Relaxed structures from a DFT study of SiMe3(NMe2) adsorbed on bare amorphous InGaZnO4

They can include metastable forms and reference structures, such as a clean host or a free molecule. Learned potentials proposed many of the starting structures, and made any amorphous part.

A slab (C5Ga12H21In12NO51SiZn12), relaxed in r2SCAN+rVV10 with the first 49 atoms held:
115
Lattice="10.829 0 0 0.3179 10.7511 0 0 0 32" pbc="T T F"
H 6.159 1.301 5.038
H 9.985 6.903 5
O 6.706 1.677 5.732
H 1.831 8.44 5.737
O 10.09 6.826 5.95
H 6.772 5.285 6.134
O 8.868 9.608 6.05
O 2.513 8.651 6.381
H 3.297 10.146 6.561
Zn 3.717 7.121 6.902
Zn 6.086 3.032 7.03
O 6.423 4.947 6.963
O 2.601 5.678 7.016
In 7.698 0.346 7.124
Zn 0.766 6.134 7.088
Ga 9.493 8.29 7.071
O 3.888 10.652 7.162
O 5.386 7.717 7.442
O 4.489 2.702 8.114
O 0.259 7.92 8.051
O 1.716 3.176 8.243
Zn 1.709 9.127 8.236
Ga 4.83 9.322 8.173
O 7.258 2.042 8.269
In 2.622 1.39 8.402
H 9.552 5.044 8.396
O 10.501 5.272 8.447
O 8.415 7.617 8.45
O 6.345 10.305 8.376
In 3.377 4.463 8.578
In 6.727 6.307 8.645
O 9.246 10.389 8.787
O 0.994 0.127 8.881
O 3.435 8.629 9.243
In 5.629 1.426 9.6
O 8.09 4.944 9.619
O 4.987 5.459 9.582
Ga 10.218 0.599 9.681
O 9.913 2.411 9.734
Zn 8.079 2.971 9.749
In 10.23 7.105 9.838
In 7.68 9.351 9.783
In 0.573 3.853 9.89
O 3.678 0.929 10.12
O 2.184 5.177 10.183
Zn 4.381 7.154 10.381
O 6.287 7.765 10.385
O 6.467 2.804 10.964
Zn 2.419 8.977 10.968
O 6.559 0.064 11.002
O 0.607 8.403 11.026
O 10.436 5.527 11.191
O 8.83 8.296 11.177
Zn 5.701 4.553 11.284
O 1.501 2.454 11.421
Ga 8.7 5.001 11.415
O 9.988 0.272 11.517
Ga 2.933 1.264 11.801
O 3.248 7.318 11.922
Ga 7.124 7.513 12.107
Ga 10.194 9.254 12.114
In 2.384 5.402 12.217
O 7.156 5.661 12.163
O 9.03 3.41 12.273
O 2.884 10.254 12.293
In 10.647 1.988 12.624
O 4.266 4.561 12.599
In 6.436 1.151 12.686
O 4.375 1.668 12.895
O 5.807 8.394 13.241
Zn 3.911 8.499 13.349
O 8.377 7.816 13.535
Ga 4.717 3.274 13.834
O 1.25 4.727 13.816
O 6.553 2.883 13.932
O 10.673 9.612 13.893
O 1.391 1.496 14.012
Ga 8.297 3.375 13.997
Zn 1.867 10.397 13.992
O 7.526 10.627 14.23
O 9.393 1.939 14.346
Ga 7.075 8.886 14.506
O 2.522 8.727 14.666
O 8.876 4.935 14.809
Zn 0.813 8.051 14.759
Zn 9.048 0.127 14.873
Ga 10.765 5.032 15.137
Ga 8.604 6.781 15.051
In 1.984 3.09 15.179
O 3.935 3.311 15.435
O 10.458 6.832 15.458
O 7.422 7.824 15.966
H 7.245 2.659 16.283
O 0.505 3.838 16.335
H 6.047 0.192 16.477
H 0.607 0.26 16.577
H 10.571 1.803 16.771
N 9.359 0.05 16.919
H 10.691 8.944 16.908
H 8.821 3.108 17.004
C 10.639 0.775 17.128
C 7.857 2.631 17.189
H 8.954 8.825 17.235
C 9.849 9.418 17.421
C 6.73 10.711 17.481
H 6.812 9.628 17.584
Si 7.992 0.884 17.803
H 7.327 3.229 17.936
H 5.657 0.314 18.189
H 0.089 0.771 18.187
H 10.089 9.419 18.489
C 8.405 0.866 19.625
H 9.333 1.392 19.854
H 8.785 10.611 20.042
H 7.603 1.386 20.156

A slab (C5Ga12H21In12NO51SiZn12), relaxed in r2SCAN+rVV10 with the first 49 atoms held:
115
Lattice="10.829 0 0 0.3179 10.7511 0 0 0 32" pbc="T T F"
H 6.159 1.301 5.038
H 9.985 6.903 5
O 6.706 1.677 5.732
H 1.831 8.44 5.737
O 10.09 6.826 5.95
H 6.772 5.285 6.134
O 8.868 9.608 6.05
O 2.513 8.651 6.381
H 3.297 10.146 6.561
Zn 3.717 7.121 6.902
Zn 6.086 3.032 7.03
O 6.423 4.947 6.963
O 2.601 5.678 7.016
In 7.698 0.346 7.124
Zn 0.766 6.134 7.088
Ga 9.493 8.29 7.071
O 3.888 10.652 7.162
O 5.386 7.717 7.442
O 4.489 2.702 8.114
O 0.259 7.92 8.051
O 1.716 3.176 8.243
Zn 1.709 9.127 8.236
Ga 4.83 9.322 8.173
O 7.258 2.042 8.269
In 2.622 1.39 8.402
H 9.552 5.044 8.396
O 10.501 5.272 8.447
O 8.415 7.617 8.45
O 6.345 10.305 8.376
In 3.377 4.463 8.578
In 6.727 6.307 8.645
O 9.246 10.389 8.787
O 0.994 0.127 8.881
O 3.435 8.629 9.243
In 5.629 1.426 9.6
O 8.09 4.944 9.619
O 4.987 5.459 9.582
Ga 10.218 0.599 9.681
O 9.913 2.411 9.734
Zn 8.079 2.971 9.749
In 10.23 7.105 9.838
In 7.68 9.351 9.783
In 0.573 3.853 9.89
O 3.678 0.929 10.12
O 2.184 5.177 10.183
Zn 4.381 7.154 10.381
O 6.287 7.765 10.385
O 6.467 2.804 10.964
Zn 2.419 8.977 10.968
O 6.559 0.063 11.003
O 0.607 8.402 11.026
O 10.436 5.527 11.191
O 8.83 8.296 11.178
Zn 5.702 4.553 11.284
O 1.501 2.453 11.42
Ga 8.701 5.001 11.416
O 9.988 0.272 11.517
Ga 2.933 1.264 11.801
O 3.248 7.318 11.922
Ga 7.124 7.514 12.107
Ga 10.194 9.253 12.114
In 2.385 5.402 12.217
O 7.157 5.662 12.164
O 9.031 3.41 12.273
O 2.884 10.253 12.294
In 10.647 1.987 12.624
O 4.266 4.56 12.598
In 6.436 1.149 12.688
O 4.374 1.667 12.895
O 5.807 8.395 13.242
Zn 3.911 8.501 13.349
O 8.377 7.818 13.536
Ga 4.717 3.274 13.833
O 1.25 4.727 13.815
O 6.553 2.883 13.93
O 10.673 9.612 13.894
O 1.391 1.496 14.012
Ga 8.297 3.374 13.997
Zn 1.867 10.397 13.992
O 7.525 10.628 14.236
O 9.392 1.936 14.345
Ga 7.074 8.885 14.509
O 2.522 8.727 14.666
O 8.875 4.933 14.81
Zn 0.813 8.051 14.76
Zn 9.049 0.126 14.876
Ga 10.765 5.031 15.137
Ga 8.604 6.779 15.05
In 1.985 3.09 15.179
O 3.936 3.312 15.434
O 10.458 6.831 15.457
O 7.422 7.821 15.966
H 7.24 2.632 16.267
O 0.505 3.837 16.335
H 6.045 0.165 16.505
H 0.61 0.261 16.573
H 10.573 1.801 16.779
N 9.364 0.046 16.921
H 10.701 8.943 16.913
H 8.804 3.105 16.999
C 10.644 0.771 17.13
C 7.843 2.618 17.178
H 8.962 8.818 17.229
C 9.855 9.413 17.422
C 6.741 10.689 17.506
H 6.835 9.607 17.607
Si 7.997 0.878 17.807
H 7.299 3.214 17.916
H 5.671 0.283 18.221
H 0.097 0.761 18.188
H 10.089 9.412 18.491
C 8.426 0.887 19.626
H 9.341 1.442 19.84
H 8.839 10.639 20.053
H 7.615 1.389 20.16

A slab (C5Ga12H21In12NO51SiZn12), relaxed in r2SCAN+rVV10 with the first 49 atoms held:
115
Lattice="10.829 0 0 0.3179 10.7511 0 0 0 32" pbc="T T F"
H 6.159 1.301 5.038
H 9.985 6.903 5
O 6.706 1.677 5.732
H 1.831 8.44 5.737
O 10.09 6.826 5.95
H 6.772 5.285 6.134
O 8.868 9.608 6.05
O 2.513 8.651 6.381
H 3.297 10.146 6.561
Zn 3.717 7.121 6.902
Zn 6.086 3.032 7.03
O 6.423 4.947 6.963
O 2.601 5.678 7.016
In 7.698 0.346 7.124
Zn 0.766 6.134 7.088
Ga 9.493 8.29 7.071
O 3.888 10.652 7.162
O 5.386 7.717 7.442
O 4.489 2.702 8.114
O 0.259 7.92 8.051
O 1.716 3.176 8.243
Zn 1.709 9.127 8.236
Ga 4.83 9.322 8.173
O 7.258 2.042 8.269
In 2.622 1.39 8.402
H 9.552 5.044 8.396
O 10.501 5.272 8.447
O 8.415 7.617 8.45
O 6.345 10.305 8.376
In 3.377 4.463 8.578
In 6.727 6.307 8.645
O 9.246 10.389 8.787
O 0.994 0.127 8.881
O 3.435 8.629 9.243
In 5.629 1.426 9.6
O 8.09 4.944 9.619
O 4.987 5.459 9.582
Ga 10.218 0.599 9.681
O 9.913 2.411 9.734
Zn 8.079 2.971 9.749
In 10.23 7.105 9.838
In 7.68 9.351 9.783
In 0.573 3.853 9.89
O 3.678 0.929 10.12
O 2.184 5.177 10.183
Zn 4.381 7.154 10.381
O 6.287 7.765 10.385
O 6.467 2.804 10.964
Zn 2.419 8.977 10.968
O 6.557 0.065 10.996
O 0.605 8.405 11.028
O 10.436 5.527 11.191
O 8.83 8.298 11.178
Zn 5.696 4.552 11.285
O 1.502 2.454 11.425
Ga 8.7 5.002 11.413
O 9.99 0.275 11.519
Ga 2.935 1.263 11.802
O 3.248 7.315 11.922
Ga 7.124 7.509 12.105
Ga 10.192 9.257 12.118
In 2.383 5.399 12.22
O 7.154 5.656 12.163
O 9.026 3.407 12.265
O 2.885 10.253 12.295
In 10.649 1.99 12.63
O 4.265 4.557 12.604
In 6.442 1.157 12.678
O 4.378 1.666 12.895
O 5.81 8.395 13.237
Zn 3.913 8.5 13.347
O 8.381 7.801 13.531
Ga 4.718 3.269 13.84
O 1.241 4.719 13.813
O 6.553 2.874 13.947
O 10.673 9.615 13.899
O 1.386 1.492 14.022
Ga 8.289 3.383 13.984
Zn 1.867 10.394 13.995
O 7.561 10.62 14.187
O 9.395 1.957 14.356
Ga 7.088 8.891 14.492
O 2.522 8.721 14.663
O 8.87 4.932 14.818
Zn 0.81 8.049 14.757
Zn 9.055 0.145 14.887
Ga 10.763 5.026 15.146
Ga 8.603 6.781 15.057
In 1.985 3.088 15.184
O 3.936 3.305 15.439
O 10.458 6.829 15.459
O 7.426 7.841 15.962
H 6.091 0.586 16.253
O 0.522 3.849 16.349
H 8.358 2.931 16.518
H 0.597 0.284 16.665
H 10.544 1.827 16.792
N 9.339 0.072 16.943
H 10.64 8.948 16.876
C 6.345 0.195 17.24
C 10.609 0.809 17.175
H 6.662 9.852 17.211
H 8.919 8.856 17.271
C 9.831 9.434 17.427
C 8.104 2.708 17.554
Si 7.962 0.88 17.841
H 7.148 3.19 17.775
H 5.561 0.51 17.934
H 0.024 0.835 18.244
H 8.88 3.169 18.168
H 10.111 9.424 18.485
C 8.167 0.496 19.658
H 8.253 10.207 19.892
H 9.167 0.719 20.033
H 7.467 1.121 20.219

A slab (C5Ga12H21In12NO51SiZn12), relaxed in r2SCAN+rVV10 with the first 49 atoms held:
115
Lattice="10.829 0 0 0.3179 10.7511 0 0 0 32" pbc="T T F"
H 6.159 1.301 5.038
H 9.985 6.903 5
O 6.706 1.677 5.732
H 1.831 8.44 5.737
O 10.09 6.826 5.95
H 6.772 5.285 6.134
O 8.868 9.608 6.05
O 2.513 8.651 6.381
H 3.297 10.146 6.561
Zn 3.717 7.121 6.902
Zn 6.086 3.032 7.03
O 6.423 4.947 6.963
O 2.601 5.678 7.016
In 7.698 0.346 7.124
Zn 0.766 6.134 7.088
Ga 9.493 8.29 7.071
O 3.888 10.652 7.162
O 5.386 7.717 7.442
O 4.489 2.702 8.114
O 0.259 7.92 8.051
O 1.716 3.176 8.243
Zn 1.709 9.127 8.236
Ga 4.83 9.322 8.173
O 7.258 2.042 8.269
In 2.622 1.39 8.402
H 9.552 5.044 8.396
O 10.501 5.272 8.447
O 8.415 7.617 8.45
O 6.345 10.305 8.376
In 3.377 4.463 8.578
In 6.727 6.307 8.645
O 9.246 10.389 8.787
O 0.994 0.127 8.881
O 3.435 8.629 9.243
In 5.629 1.426 9.6
O 8.09 4.944 9.619
O 4.987 5.459 9.582
Ga 10.218 0.599 9.681
O 9.913 2.411 9.734
Zn 8.079 2.971 9.749
In 10.23 7.105 9.838
In 7.68 9.351 9.783
In 0.573 3.853 9.89
O 3.678 0.929 10.12
O 2.184 5.177 10.183
Zn 4.381 7.154 10.381
O 6.287 7.765 10.385
O 6.467 2.804 10.964
Zn 2.419 8.977 10.968
O 6.559 0.065 11.012
O 0.614 8.428 10.961
O 10.426 5.53 11.188
O 8.836 8.305 11.178
Zn 5.692 4.553 11.28
O 1.529 2.459 11.406
Ga 8.693 5.003 11.419
O 10.022 0.324 11.548
Ga 2.935 1.261 11.797
O 3.223 7.295 11.921
Ga 10.22 9.277 12.04
Ga 7.117 7.509 12.118
In 2.348 5.354 12.236
O 7.145 5.658 12.158
O 9.007 3.414 12.292
O 2.9 10.246 12.286
O 4.254 4.562 12.575
In 6.392 1.179 12.68
In 10.715 2.136 12.671
O 4.344 1.671 12.925
O 5.805 8.386 13.262
Zn 3.911 8.464 13.34
O 8.362 7.792 13.545
O 1.121 4.556 13.704
Ga 4.656 3.301 13.846
O 10.684 9.555 13.837
O 6.514 2.891 13.943
Zn 1.855 10.375 13.948
Ga 8.252 3.393 14.016
O 1.365 1.463 14.056
O 7.501 10.623 14.229
Zn 9.063 0.122 14.437
O 9.389 1.971 14.385
Ga 7.083 8.864 14.529
O 2.523 8.719 14.66
O 8.865 4.923 14.841
Zn 0.84 8.004 14.762
Ga 10.79 4.972 15.099
Ga 8.633 6.779 15.083
O 3.869 3.421 15.421
O 10.492 6.792 15.432
In 1.958 2.828 15.503
O 7.486 7.861 16.003
H 4.087 0.866 16.25
H 10.323 1.007 16.288
H 0.624 10.157 16.337
O 0.495 3.888 16.401
H 3.102 10.406 16.355
C 10.636 0.176 16.933
C 3.331 0.424 16.906
N 2.418 1.49 17.383
H 10.077 10.474 17.405
H 4.051 2.789 17.677
H 4.159 10.691 17.746
Si 0.964 0.849 18.238
C 3.189 2.429 18.239
H 10.832 3.085 18.489
H 2.566 3.282 18.503
H 2.208 9.359 18.823
H 3.532 1.931 19.155
C 0.152 2.234 19.16
C 1.824 10.222 19.372
H 10.005 1.903 19.523
H 0.733 2.557 20.026
H 0.971 9.88 19.964
H 2.596 10.546 20.073
